Relaxed point defects in NaO4Sr3Tl (R-3m)

Each is one defect in a periodic cell, named by the atoms that it adds and removes. Nearby atoms may have rearranged, and its site needn't be the most stable one. Unless it was free, the lattice is the bulk crystal's, which may come from another functional.

O in place of one Sr atom (Na16O65Sr47Tl16, charge -1, atomic moments summing to 0.9 μB), loosely relaxed in r2SCAN+rVV10:
144
Lattice="7.3006 -6.3225 0 7.3006 6.3225 0 -1.8252 1.0538 27.1013" pbc="T T T"
Na 10.724 -2.242 0.641
Na 7.275 -2.071 0.734
Na 3.705 -2.156 0.765
Na 5.534 1.101 0.77
Na 9.15 1.097 0.787
Na 12.906 1.013 0.877
Na 7.324 4.338 0.884
O 12.497 -1.211 1.245
O 5.489 -1.013 1.62
O 9.106 -1.026 1.61
O 11.008 2.063 1.643
O 7.326 2.159 1.649
O 7.291 -4.089 1.669
O 1.932 -1.145 1.671
O 3.754 2.154 1.686
O 13.228 -0.804 2.438
Sr 9.132 -3.206 3.045
Sr 3.623 0.027 3.02
Na 0.456 0.253 2.968
Sr 5.498 -3.182 3.123
Sr 7.31 -0.006 3.105
Sr 10.952 0.007 3.13
Sr 9.135 3.198 3.128
Sr 5.512 3.151 3.165
O 3.661 -2.078 4.609
O 7.321 -2.088 4.601
O 10.965 -2.096 4.604
O 9.143 1.043 4.603
O 1.903 1.111 4.624
O 5.51 1.064 4.606
O 12.682 1.161 4.707
O 7.354 4.096 4.711
Sr 7.319 -4.218 6.008
Sr 1.83 -1.006 6.016
Sr 5.481 -1.042 6.044
Sr 5.536 5.315 5.973
Sr 9.147 -1.058 6.055
Sr 3.68 2.121 6.055
Sr 7.319 2.08 6.101
Sr 10.936 2.141 6.093
O 5.493 -3.132 7.573
O 9.142 -3.146 7.564
O 0.019 0.024 7.551
O 3.671 0.011 7.57
O 7.317 -0.001 7.585
O 10.965 0.008 7.567
O 5.494 3.181 7.574
O 9.134 3.182 7.589
Sr 3.665 -2.086 9.023
Sr 7.32 -2.1 9.017
Sr 10.975 -2.088 9.007
Sr 1.844 1.075 9.007
Sr 5.489 1.071 9.026
Sr 9.149 1.061 9.034
Sr 12.791 1.073 8.997
Sr 7.315 4.239 9.004
O 7.317 -4.207 10.441
O 1.84 -1.03 10.446
O 3.668 2.123 10.444
O 7.318 2.127 10.445
O 10.972 2.122 10.445
O 5.497 5.292 10.441
O 5.494 -1.035 10.452
O 9.147 -1.04 10.451
Tl 5.496 -3.147 11.928
Tl 9.151 -3.141 11.924
Tl 0.021 0.023 11.929
Tl 3.665 0.024 11.933
Tl 7.319 0.015 11.935
Tl 10.981 0.017 11.924
Tl 5.497 3.184 11.926
Tl 9.14 3.184 11.93
Tl 3.674 -2.112 15.126
Tl 7.322 -2.111 15.127
Tl 1.844 1.05 15.126
Tl 5.497 1.053 15.125
Tl 9.15 1.052 15.124
Tl 12.801 1.051 15.127
Tl 3.672 4.212 15.125
Tl 7.324 4.214 15.125
O 7.323 -4.218 16.635
O 1.845 -1.053 16.631
O 5.498 -1.053 16.631
O 9.148 -1.053 16.63
O 3.674 2.106 16.63
O 7.323 2.107 16.628
O 10.973 2.106 16.631
O 5.499 5.272 16.629
Sr 5.497 -3.161 18.04
Sr 0.022 -0.004 18.047
Sr 3.671 -0.002 18.039
Sr 7.323 0.001 18.042
Sr 10.974 -0.001 18.041
Sr 1.849 3.162 18.038
Sr 5.498 3.164 18.036
Sr 9.147 3.162 18.038
O 3.672 -2.108 19.506
O 7.324 -2.108 19.507
O 1.85 1.054 19.509
O 5.5 1.063 19.506
O 9.146 1.062 19.51
O 12.795 1.054 19.513
O 3.676 4.218 19.508
O 7.322 4.214 19.514
Sr 7.323 -4.216 21.009
Sr 1.855 -1.06 21.017
Sr 5.495 -1.046 21.006
Sr 9.147 -1.047 21.002
Sr 3.675 2.11 21
Sr 7.318 2.122 21.017
Sr 10.971 2.113 21.011
Sr 5.494 5.267 21.021
O 5.482 -3.15 22.435
O 0.03 -0.014 22.44
O 1.865 3.169 22.439
O 3.691 0.001 22.47
O 7.321 0.027 22.466
O 10.949 -0.005 22.478
O 5.486 3.167 22.49
O 9.15 3.164 22.489
Sr 1.848 1.044 23.945
Sr 9.132 1.075 23.95
Sr 3.71 -2.122 24.019
Sr 7.314 -2.109 23.952
Sr 5.491 1.075 23.972
Sr 12.808 1.057 23.952
Sr 3.633 4.19 23.993
Sr 7.327 4.267 24.03
O 0.029 2.1 25.209
O 5.502 -1.054 25.44
O 9.084 -1.085 25.418
O 7.324 2.142 25.437
O 11.016 2.106 25.449
O 1.853 -1.037 25.453
O 3.66 2.123 25.455
O 5.512 5.317 25.453
Na 10.927 -0.022 26.16
Na 3.661 0.025 26.317
Na 7.281 0.06 26.282
Na 9.2 3.138 26.336
Na 5.497 3.236 26.338
Na 1.669 2.963 26.443
Na 5.718 -3.27 26.47
Na 0.04 0.222 26.476

O in place of one Sr atom (Na16O65Sr47Tl16, charge -3, atomic moments summing to 0.9 μB), loosely relaxed in r2SCAN+rVV10:
144
Lattice="7.3006 -6.3225 0 7.3006 6.3225 0 -1.8252 1.0538 27.1013" pbc="T T T"
Na 3.645 -2.11 0.778
Na 7.296 -2.112 0.78
Na 10.954 -2.11 0.779
Na 1.836 1.053 0.774
Na 5.486 1.053 0.775
Na 9.136 1.05 0.775
Na 12.785 1.053 0.775
Na 7.304 4.215 0.777
O 7.303 -4.217 1.674
O 1.823 -1.053 1.677
O 5.471 -1.055 1.679
O 9.123 -1.056 1.677
O 12.775 -1.053 1.679
O 3.653 2.107 1.677
O 7.304 2.107 1.673
O 10.952 2.107 1.677
Sr 5.473 -3.163 3.135
Sr 9.115 -3.159 3.135
Sr -0.003 0.003 3.133
Sr 3.643 0.002 3.133
Sr 7.297 0.004 3.134
Sr 10.942 0 3.137
Sr 5.477 3.161 3.133
Sr 9.114 3.162 3.135
O 3.64 -2.106 4.598
O 7.287 -2.098 4.61
O 10.942 -2.11 4.601
O 1.814 1.06 4.607
O 5.464 1.056 4.607
O 9.113 1.059 4.611
O 12.765 1.056 4.604
O 7.288 4.224 4.612
Sr 7.281 -4.209 6.108
Sr 9.115 -1.051 6.109
Sr 1.82 -1.046 6.104
Sr 5.449 -1.049 6.111
Sr 3.635 2.112 6.109
Sr 7.28 2.114 6.109
Sr 10.937 2.116 6.106
Sr 5.448 5.279 6.107
O 5.45 -3.154 7.548
O 9.104 -3.154 7.544
O -0.019 0.009 7.531
O 3.634 0.011 7.548
O 7.278 0.003 7.543
O 10.922 0.012 7.548
O 5.451 3.174 7.54
O 9.108 3.169 7.54
Sr 3.627 -2.096 9.093
Sr 7.264 -2.106 9.098
Sr 10.92 -2.097 9.089
Sr 1.808 1.067 9.083
Sr 5.457 1.071 9.09
Sr 9.09 1.064 9.094
Sr 12.742 1.061 9.086
Sr 7.279 4.241 9.076
O 7.271 -4.239 10.38
O 9.078 -1.062 10.409
O 1.812 -1.035 10.415
O 5.437 -1.037 10.437
O 3.637 2.124 10.431
O 10.914 2.121 10.435
O 7.274 2.164 10.383
O 5.446 5.28 10.418
Tl 5.449 -3.161 12.032
Tl 9.068 -3.154 12.015
Tl -0.033 0.027 11.984
Tl 3.619 0.023 12.019
Tl 10.886 0.007 12.01
Tl 7.263 0.051 12.005
Tl 5.452 3.199 11.999
Tl 9.089 3.194 12.007
Tl 7.315 -1.784 14.998
Tl 3.74 -2.169 15.148
Tl 12.66 0.767 15.07
Tl 3.469 4.036 15.123
Tl 5.394 1.075 15.212
Tl 9.171 1.08 15.201
Tl 7.323 4.231 15.225
Tl 1.48 0.967 15.291
O 7.582 -3.487 16.354
O 5.177 4.951 16.374
O 2.063 -1.297 16.498
O 10.97 2.063 16.641
O 5.482 -1.019 16.653
O 9.217 -0.909 16.656
O 3.694 2.047 16.71
O 7.328 2.091 16.664
O -0.514 0.819 16.843
Sr 5.669 -3.395 17.913
Sr 3.588 -0.051 18.038
Sr 7.341 -0.038 18.049
Sr 11.149 -0.012 18.031
Sr 1.923 3.124 18.083
Sr 5.557 3.171 18.063
Sr 9.15 3.156 18.073
O 3.634 -2.107 19.584
O 7.356 -2.148 19.559
O 5.53 0.998 19.58
O 9.153 0.997 19.586
O 3.74 4.231 19.575
O 2.018 1.145 19.696
O 12.663 1.124 19.739
O 7.332 4.009 19.69
Sr 1.794 -1.029 20.904
Sr 0.035 2.038 20.905
Sr 5.576 5.289 20.929
Sr 5.486 -1.119 20.955
Sr 9.192 -1.082 20.991
Sr 7.336 2.034 21.036
Sr 3.755 2.103 21.022
Sr 10.934 2.124 21.007
O 0.035 -0.006 22.541
O 5.498 -3.164 22.567
O 7.333 -0.053 22.565
O 3.691 -0.019 22.555
O 10.964 -0.025 22.572
O 5.519 3.144 22.601
O 9.137 3.145 22.599
O 1.866 3.156 22.56
Sr 3.666 -2.108 23.947
Sr 7.328 -2.138 23.943
Sr 1.857 1.043 23.935
Sr 12.8 1.044 23.93
Sr 7.328 4.211 23.949
Sr 5.505 1.019 23.973
Sr 9.149 1.028 23.979
Sr 3.687 4.206 23.959
O 1.843 -1.057 25.5
O 5.491 -1.064 25.508
O 9.149 -1.064 25.511
O 0.022 2.097 25.489
O 3.672 2.09 25.5
O 7.321 2.088 25.506
O 10.972 2.095 25.496
O 5.498 5.266 25.5
Na 5.493 -3.172 26.283
Na 0.017 0.002 26.286
Na 3.66 -0.015 26.309
Na 7.315 -0.024 26.312
Na 10.976 -0.008 26.303
Na 1.843 3.15 26.287
Na 5.494 3.155 26.287
Na 9.143 3.156 26.288

O in place of one Tl atom (Na16O65Sr48Tl15, charge +1, atomic moments summing to 1.7 μB), loosely relaxed in r2SCAN+rVV10:
144
Lattice="7.3006 -6.3225 0 7.3006 6.3225 0 -1.8252 1.0538 27.1013" pbc="T T T"
Na 3.655 -2.098 0.785
Na 7.303 -2.098 0.785
Na 10.953 -2.097 0.785
Na 1.836 1.064 0.785
Na 5.486 1.069 0.786
Na 9.14 1.066 0.785
Na 12.791 1.062 0.785
Na 7.305 4.224 0.788
O 7.31 -4.2 1.666
O 1.832 -1.037 1.667
O 5.481 -1.036 1.666
O 9.13 -1.036 1.666
O 12.781 -1.038 1.666
O 3.658 2.125 1.666
O 7.311 2.123 1.667
O 10.963 2.123 1.666
Sr 5.486 -3.14 3.137
Sr 9.131 -3.138 3.136
Sr 0.007 0.022 3.144
Sr 3.659 0.024 3.13
Sr 7.307 0.025 3.129
Sr 10.964 0.021 3.134
Sr 5.482 3.189 3.141
Sr 9.136 3.187 3.138
O 3.66 -2.08 4.64
O 7.311 -2.077 4.64
O 10.958 -2.077 4.648
O 1.839 1.086 4.639
O 5.482 1.093 4.642
O 9.136 1.089 4.642
O 12.782 1.085 4.647
O 7.31 4.251 4.645
Sr 7.314 -4.185 6.116
Sr 1.845 -1.007 6.112
Sr 5.484 -1.011 6.084
Sr 9.13 -1.008 6.089
Sr 3.645 2.13 6.104
Sr 10.972 2.133 6.109
Sr 7.313 2.157 6.096
Sr 5.486 5.309 6.131
O 5.516 -3.139 7.609
O 9.128 -3.121 7.627
O 0.006 0.018 7.645
O 3.661 0.044 7.611
O 10.962 0.019 7.64
O 7.307 0.085 7.585
O 9.139 3.22 7.63
O 5.481 3.25 7.666
Sr 3.725 -2.112 9.027
Sr 10.863 -2.114 9.044
Sr 5.485 1.134 9.035
Sr 7.3 -1.988 9.053
Sr 9.144 1.117 9.072
Sr 7.375 4.249 9.107
Sr 1.744 1.068 9.16
Sr 12.853 1.095 9.169
O 7.323 -3.927 10.46
O 2.083 -1.063 10.5
O 5.444 -0.928 10.535
O 9.131 -0.942 10.519
O 3.643 2.051 10.549
O 10.973 2.102 10.537
O 7.285 2.168 10.507
O 5.143 5.28 10.609
O 6.449 5.727 10.925
Tl 3.641 0.004 11.793
Tl 5.567 -3.222 12.007
Tl 9.023 -3.159 12
Tl 7.285 0.066 11.996
Tl 9.096 3.332 12.022
Tl 10.728 0.168 12.053
Tl 5.503 3.087 12.116
Tl 3.651 -2.15 15.109
Tl 7.304 -2.147 15.115
Tl 1.826 0.983 15.096
Tl 5.449 0.981 15.13
Tl 9.133 1.003 15.147
Tl 12.801 0.977 15.086
Tl 3.656 4.174 15.119
Tl 7.309 4.195 15.115
O 7.316 -4.254 16.58
O 1.831 -1.092 16.609
O 5.479 -1.081 16.603
O 9.132 -1.07 16.6
O 3.644 2.061 16.586
O 7.314 2.056 16.564
O 10.958 2.067 16.57
O 5.487 5.234 16.618
Sr 5.485 -3.199 18.029
Sr 0.01 -0.032 18.037
Sr 3.651 -0.032 18.038
Sr 7.304 -0.034 18.043
Sr 10.964 -0.031 18.037
Sr 1.832 3.126 18.031
Sr 5.483 3.124 18.031
Sr 9.134 3.128 18.038
O 3.659 -2.138 19.486
O 7.308 -2.139 19.485
O 1.833 1.028 19.497
O 5.483 1.024 19.494
O 9.134 1.025 19.493
O 12.786 1.028 19.491
O 3.662 4.186 19.486
O 7.31 4.181 19.487
Sr 7.307 -4.237 21.002
Sr 1.83 -1.078 21.01
Sr 5.486 -1.08 21.007
Sr 9.134 -1.078 21.007
Sr 3.66 2.087 21.004
Sr 7.308 2.086 21.005
Sr 10.961 2.087 21.002
Sr 5.49 5.245 21.009
O 5.485 -3.179 22.472
O 0.011 -0.014 22.472
O 3.661 -0.019 22.468
O 7.31 -0.018 22.47
O 10.96 -0.019 22.466
O 1.833 3.143 22.47
O 5.484 3.143 22.471
O 9.136 3.143 22.471
Sr 3.659 -2.12 23.973
Sr 7.31 -2.118 23.972
Sr 1.837 1.043 23.973
Sr 5.484 1.044 23.973
Sr 9.136 1.043 23.973
Sr 12.783 1.042 23.973
Sr 3.659 4.204 23.969
Sr 7.311 4.203 23.969
O 1.834 -1.059 25.443
O 5.482 -1.058 25.443
O 9.133 -1.059 25.443
O 0.011 2.1 25.442
O 3.661 2.104 25.443
O 7.312 2.103 25.443
O 10.962 2.1 25.444
O 5.484 5.262 25.442
Na 5.486 -3.162 26.317
Na 0.006 -0.006 26.318
Na 3.655 0.001 26.318
Na 7.305 -0.003 26.318
Na 10.958 -0.009 26.318
Na 1.834 3.161 26.317
Na 5.487 3.161 26.318
Na 9.137 3.161 26.318

O in place of one Tl atom (Na16O65Sr48Tl15, charge +3), relaxed in r2SCAN+rVV10:
144
Lattice="7.3006 -6.3225 0 7.3006 6.3225 0 -1.8252 1.0538 27.1013" pbc="T T T"
Na 3.673 -2.075 0.816
Na 7.322 -2.075 0.816
Na 10.972 -2.075 0.82
Na 1.842 1.079 0.812
Na 5.492 1.083 0.811
Na 9.146 1.078 0.812
Na 12.797 1.076 0.813
Na 7.322 4.249 0.821
O 7.319 -4.178 1.7
O 1.848 -1.015 1.703
O 5.496 -1.014 1.703
O 9.145 -1.016 1.705
O 12.796 -1.016 1.705
O 3.667 2.145 1.701
O 7.32 2.146 1.702
O 10.971 2.145 1.699
Sr 5.497 -3.111 3.167
Sr 9.141 -3.11 3.172
Sr 0.019 0.05 3.177
Sr 3.669 0.052 3.167
Sr 7.319 0.052 3.162
Sr 10.973 0.051 3.173
Sr 5.491 3.217 3.17
Sr 9.151 3.218 3.17
O 3.676 -2.038 4.716
O 7.316 -2.039 4.712
O 10.969 -2.036 4.717
O 1.843 1.128 4.717
O 5.492 1.133 4.72
O 9.147 1.134 4.71
O 12.798 1.13 4.713
O 7.318 4.29 4.711
Sr 1.854 -0.962 6.146
Sr 5.493 -0.964 6.133
Sr 9.143 -0.959 6.122
Sr 3.645 2.183 6.143
Sr 7.329 2.199 6.137
Sr 7.311 -4.14 6.18
Sr 12.793 -0.953 6.171
Sr 10.989 2.176 6.161
O 5.516 -3.069 7.749
O 9.12 -3.036 7.738
O 3.661 0.103 7.71
O 7.321 0.145 7.693
O 10.967 0.088 7.749
O 9.181 3.278 7.732
O 0.001 0.091 7.751
O 5.494 3.315 7.758
Sr 3.723 -2 9.117
Sr 10.91 -2.041 9.095
Sr 7.297 -1.927 9.112
Sr 5.475 1.205 9.095
Sr 9.14 1.19 9.118
Sr 7.392 4.321 9.128
Sr 1.754 1.16 9.208
Sr 12.813 1.136 9.282
O 7.292 -3.845 10.604
O 2.075 -0.934 10.626
O 3.629 2.171 10.618
O 7.305 2.231 10.615
O 5.482 -0.813 10.704
O 9.028 -0.737 10.831
O 10.894 2.233 10.772
O 11.873 -0.718 10.925
O 6.017 5.493 10.869
Tl 3.612 0.202 11.972
Tl 5.586 -3.029 12.078
Tl 9.068 -3.042 12.068
Tl 7.173 0.286 12.054
Tl 5.497 3.296 12.137
Tl 9.047 3.558 12.078
Tl 10.498 0.499 12.266
Tl 3.619 -2.293 15.008
Tl 7.329 -2.283 15.011
Tl 1.787 0.84 14.969
Tl 5.448 0.763 15.011
Tl 12.876 0.839 14.968
Tl 3.724 4.032 15.019
Tl 7.337 4.07 15.035
Tl 9.243 0.811 15.127
O 7.402 1.81 16.232
O 5.488 -1.119 16.435
O 3.78 1.908 16.369
O 10.894 1.906 16.408
O 7.303 -4.336 16.469
O 1.835 -1.198 16.489
O 9.165 -1.097 16.45
O 5.517 5.142 16.498
Sr 5.489 -3.283 17.948
Sr 1.85 3.037 17.939
Sr 0.024 -0.113 17.974
Sr 3.658 -0.124 17.972
Sr 7.318 -0.131 17.992
Sr 11.002 -0.124 17.999
Sr 5.502 3.043 17.967
Sr 9.151 3.046 17.985
O 7.327 -2.229 19.335
O 3.681 4.084 19.346
O 3.663 -2.224 19.358
O 9.139 0.948 19.382
O 1.856 0.975 19.368
O 5.503 0.954 19.365
O 12.793 0.969 19.383
O 7.32 4.087 19.361
Sr 1.841 -1.131 20.964
Sr 5.495 -1.137 20.959
Sr 9.145 -1.139 20.97
Sr 0.018 2.036 20.955
Sr 3.674 2.031 20.961
Sr 7.317 2.026 20.969
Sr 10.973 2.029 20.966
Sr 5.501 5.184 20.965
O 5.495 -3.222 22.393
O 0.018 -0.066 22.384
O 3.67 -0.072 22.379
O 7.317 -0.071 22.386
O 10.972 -0.073 22.381
O 1.845 3.094 22.39
O 5.495 3.1 22.397
O 9.143 3.1 22.391
Sr 7.321 -2.149 23.947
Sr 3.666 4.173 23.949
Sr 3.665 -2.149 23.951
Sr 1.843 1.011 23.951
Sr 5.49 1.013 23.953
Sr 9.145 1.011 23.952
Sr 12.795 1.013 23.952
Sr 7.322 4.174 23.954
O 1.843 -1.078 25.408
O 5.492 -1.08 25.406
O 9.143 -1.078 25.407
O 0.016 2.08 25.405
O 3.665 2.081 25.408
O 7.317 2.079 25.406
O 10.967 2.079 25.407
O 5.493 5.244 25.406
Na 5.49 -3.172 26.315
Na 0.015 -0.02 26.314
Na 3.666 -0.02 26.314
Na 7.316 -0.022 26.314
Na 10.967 -0.022 26.315
Na 9.142 3.15 26.316
Na 1.837 3.153 26.315
Na 5.49 3.152 26.316

O in place of one Tl atom (Na16O65Sr48Tl15, charge -1), relaxed in r2SCAN+rVV10:
144
Lattice="7.3006 -6.3225 0 7.3006 6.3225 0 -1.8252 1.0538 27.1013" pbc="T T T"
Na 3.648 -2.105 0.796
Na 7.297 -2.104 0.797
Na 10.948 -2.104 0.797
Na 1.837 1.059 0.8
Na 5.487 1.063 0.8
Na 9.142 1.062 0.803
Na 12.793 1.059 0.8
Na 7.297 4.219 0.799
O 7.309 -4.209 1.644
O 1.826 -1.048 1.641
O 5.475 -1.047 1.641
O 9.126 -1.047 1.642
O 12.776 -1.048 1.642
O 3.657 2.114 1.645
O 7.31 2.116 1.644
O 10.962 2.115 1.646
Sr 5.484 -3.152 3.143
Sr 9.125 -3.153 3.14
Sr 3.652 0.004 3.138
Sr 7.304 0.015 3.135
Sr 10.961 0.007 3.142
Sr 5.479 3.174 3.147
Sr 9.13 3.177 3.149
Sr 0.008 0.003 3.151
O 3.658 -2.099 4.599
O 7.305 -2.093 4.592
O 10.953 -2.1 4.593
O 1.833 1.058 4.591
O 5.477 1.068 4.587
O 9.131 1.073 4.586
O 12.78 1.059 4.591
O 7.302 4.231 4.604
Sr 7.31 -4.222 6.124
Sr 1.834 -1.044 6.135
Sr 5.48 -1.03 6.088
Sr 9.131 -1.022 6.077
Sr 3.64 2.101 6.115
Sr 7.303 2.144 6.126
Sr 10.973 2.103 6.119
Sr 5.473 5.283 6.142
O 5.514 -3.162 7.529
O 9.111 -3.153 7.524
O 7.306 0.057 7.527
O 0.009 -0.008 7.591
O 3.66 0.005 7.559
O 10.936 0.008 7.562
O 5.46 3.178 7.558
O 9.145 3.181 7.57
Sr 10.839 -2.156 9.001
Sr 3.744 -2.137 9.047
Sr 7.305 -2.023 9.013
Sr 5.455 1.097 9.061
Sr 9.145 1.101 9.075
Sr 1.753 0.992 9.211
Sr 12.859 1.036 9.179
Sr 7.329 4.269 9.188
O 5.199 5.112 10.333
O 7.352 -3.956 10.418
O 2.075 -1.155 10.442
O 5.521 -0.998 10.446
O 9.1 -0.987 10.445
O 3.609 2.088 10.455
O 7.281 2.127 10.48
O 11 2.077 10.479
O 6.39 5.784 10.936
Tl 5.602 -3.218 11.948
Tl 9.077 -3.159 11.941
Tl 3.65 -0.054 11.945
Tl 7.297 0.012 11.934
Tl 10.904 0.049 11.995
Tl 5.448 3.126 12.007
Tl 9.146 3.3 11.967
Tl 3.662 -2.114 15.132
Tl 7.308 -2.109 15.137
Tl 1.819 1.046 15.122
Tl 5.476 1.044 15.134
Tl 12.796 1.043 15.129
Tl 9.129 1.059 15.137
Tl 3.645 4.212 15.144
Tl 7.304 4.225 15.131
O 7.306 -4.213 16.672
O 1.832 -1.058 16.666
O 9.132 -1.053 16.67
O 5.482 -1.044 16.664
O 3.642 2.097 16.654
O 7.314 2.111 16.656
O 10.968 2.099 16.658
O 5.482 5.266 16.676
Sr 5.483 -3.159 18.039
Sr 0.007 -0.005 18.046
Sr 3.653 -0.006 18.044
Sr 7.308 -0.002 18.046
Sr 10.961 -0.005 18.045
Sr 1.829 3.161 18.043
Sr 5.482 3.16 18.036
Sr 9.136 3.163 18.038
O 3.659 -2.112 19.549
O 7.308 -2.11 19.549
O 1.833 1.056 19.547
O 5.483 1.058 19.543
O 9.135 1.058 19.544
O 12.785 1.059 19.548
O 3.66 4.208 19.55
O 7.309 4.208 19.549
Sr 7.31 -4.218 21.017
Sr 1.835 -1.049 21.01
Sr 5.484 -1.048 21.009
Sr 9.133 -1.049 21.009
Sr 3.657 2.102 21.017
Sr 7.31 2.102 21.014
Sr 10.959 2.104 21.017
Sr 5.483 5.273 21.01
O 5.484 -3.157 22.5
O 0.009 -0.003 22.505
O 3.66 -0.003 22.507
O 7.309 -0.003 22.507
O 10.958 -0.003 22.505
O 1.834 3.167 22.502
O 5.485 3.165 22.499
O 9.133 3.166 22.5
Sr 3.659 -2.108 23.983
Sr 7.309 -2.107 23.983
Sr 1.833 1.058 23.979
Sr 5.483 1.06 23.98
Sr 9.133 1.059 23.98
Sr 12.784 1.058 23.979
Sr 3.661 4.215 23.983
Sr 7.308 4.215 23.984
O 1.831 -1.049 25.45
O 5.481 -1.048 25.45
O 9.131 -1.049 25.449
O 0.01 2.111 25.45
O 5.48 5.274 25.449
O 3.66 2.112 25.451
O 7.311 2.112 25.451
O 10.961 2.111 25.45
Na 5.486 -3.157 26.326
Na 0.001 0.006 26.328
Na 3.651 0.008 26.328
Na 7.302 0.008 26.329
Na 10.952 0.006 26.329
Na 1.835 3.165 26.326
Na 5.486 3.165 26.327
Na 9.137 3.165 26.327

O in place of one Tl atom (Na16O65Sr48Tl15, charge +2, atomic moments summing to 0.8 μB), relaxed in r2SCAN+rVV10:
144
Lattice="7.3006 -6.3225 0 7.3006 6.3225 0 -1.8252 1.0538 27.1013" pbc="T T T"
Na 3.675 -2.083 0.792
Na 7.325 -2.084 0.792
Na 10.973 -2.082 0.794
Na 1.848 1.067 0.794
Na 5.499 1.071 0.792
Na 9.151 1.068 0.791
Na 12.801 1.066 0.792
Na 7.324 4.244 0.8
O 7.321 -4.189 1.675
O 1.848 -1.027 1.68
O 5.497 -1.026 1.678
O 9.145 -1.026 1.679
O 12.796 -1.027 1.679
O 3.671 2.135 1.676
O 7.323 2.135 1.675
O 10.973 2.134 1.673
Sr 5.492 -3.129 3.148
Sr 9.138 -3.126 3.149
Sr 3.669 0.039 3.145
Sr 7.317 0.041 3.144
Sr 5.495 3.203 3.149
Sr 9.148 3.198 3.149
Sr 0.017 0.04 3.159
Sr 10.972 0.039 3.151
O 3.666 -2.058 4.672
O 7.311 -2.057 4.67
O 10.962 -2.06 4.672
O 1.841 1.111 4.676
O 5.483 1.114 4.675
O 9.142 1.107 4.671
O 12.791 1.106 4.675
O 7.313 4.273 4.672
Sr 1.844 -0.983 6.123
Sr 5.484 -0.989 6.108
Sr 9.134 -0.991 6.111
Sr 3.644 2.164 6.129
Sr 7.317 2.177 6.103
Sr 10.978 2.153 6.134
Sr 7.299 -4.158 6.153
Sr 5.482 5.337 6.152
O 7.307 0.109 7.638
O 5.502 -3.107 7.686
O 9.109 -3.07 7.692
O -0.017 0.062 7.693
O 3.648 0.07 7.653
O 10.961 0.054 7.699
O 9.152 3.236 7.659
O 5.477 3.281 7.707
Sr 3.698 -2.064 9.064
Sr 10.883 -2.068 9.085
Sr 7.278 -1.962 9.097
Sr 9.121 1.148 9.092
Sr 5.473 1.17 9.058
Sr 7.382 4.284 9.091
Sr 1.724 1.127 9.162
Sr 12.801 1.09 9.264
O 7.285 -3.906 10.53
O 2.013 -0.993 10.516
O 7.282 2.202 10.537
O 5.403 -0.896 10.584
O 3.622 2.102 10.571
O 9.088 -0.827 10.698
O 10.878 2.172 10.692
O 6.021 5.433 10.836
O 11.884 -0.782 10.907
Tl 3.584 0.086 11.807
Tl 5.564 -3.135 12.047
Tl 9.039 -3.099 12.045
Tl 7.152 0.154 12.044
Tl 9.01 3.48 12.03
Tl 5.514 3.207 12.119
Tl 10.449 0.442 12.2
Tl 5.451 0.901 15.05
Tl 12.891 0.884 15.008
Tl 3.662 -2.202 15.058
Tl 7.308 -2.194 15.061
Tl 1.862 0.941 15.058
Tl 3.727 4.094 15.066
Tl 7.365 4.145 15.076
Tl 9.262 0.904 15.183
O 7.502 1.93 16.37
O 7.334 -4.299 16.513
O 5.503 -1.127 16.547
O 9.169 -1.042 16.501
O 3.664 2.028 16.542
O 10.942 1.969 16.473
O 1.855 -1.136 16.558
O 5.529 5.184 16.578
Sr 5.505 -3.243 17.989
Sr 0.04 -0.072 18.014
Sr 3.672 -0.07 18.011
Sr 7.33 -0.079 18.021
Sr 11.007 -0.084 18.037
Sr 1.854 3.085 17.995
Sr 5.505 3.082 18.001
Sr 9.168 3.09 18.028
O 3.684 -2.185 19.429
O 7.325 -2.18 19.417
O 1.853 1.007 19.446
O 5.518 0.992 19.425
O 9.157 0.988 19.448
O 12.807 0.996 19.44
O 3.695 4.132 19.419
O 7.331 4.132 19.428
Sr 1.855 -1.106 20.995
Sr 5.498 -1.108 20.991
Sr 9.156 -1.106 20.987
Sr 0.02 2.055 20.987
Sr 3.683 2.054 20.983
Sr 7.325 2.053 20.99
Sr 10.984 2.054 20.994
Sr 5.507 5.213 20.996
O 5.501 -3.199 22.435
O 7.329 -0.051 22.427
O 0.027 -0.047 22.428
O 3.674 -0.042 22.429
O 10.974 -0.049 22.431
O 1.852 3.119 22.425
O 5.499 3.12 22.436
O 9.151 3.118 22.434
Sr 3.672 -2.137 23.958
Sr 7.323 -2.139 23.958
Sr 1.845 1.028 23.96
Sr 5.5 1.025 23.959
Sr 9.147 1.025 23.963
Sr 12.8 1.027 23.958
Sr 3.67 4.183 23.959
Sr 7.324 4.183 23.96
O 1.845 -1.07 25.425
O 5.495 -1.072 25.425
O 9.144 -1.071 25.425
O 0.02 2.087 25.426
O 3.671 2.088 25.425
O 7.321 2.089 25.426
O 10.972 2.088 25.424
O 5.495 5.253 25.422
Na 5.495 -3.169 26.318
Na 0.016 -0.018 26.314
Na 3.668 -0.016 26.315
Na 7.317 -0.016 26.315
Na 10.968 -0.018 26.314
Na 1.843 3.154 26.317
Na 5.494 3.157 26.318
Na 9.146 3.154 26.318
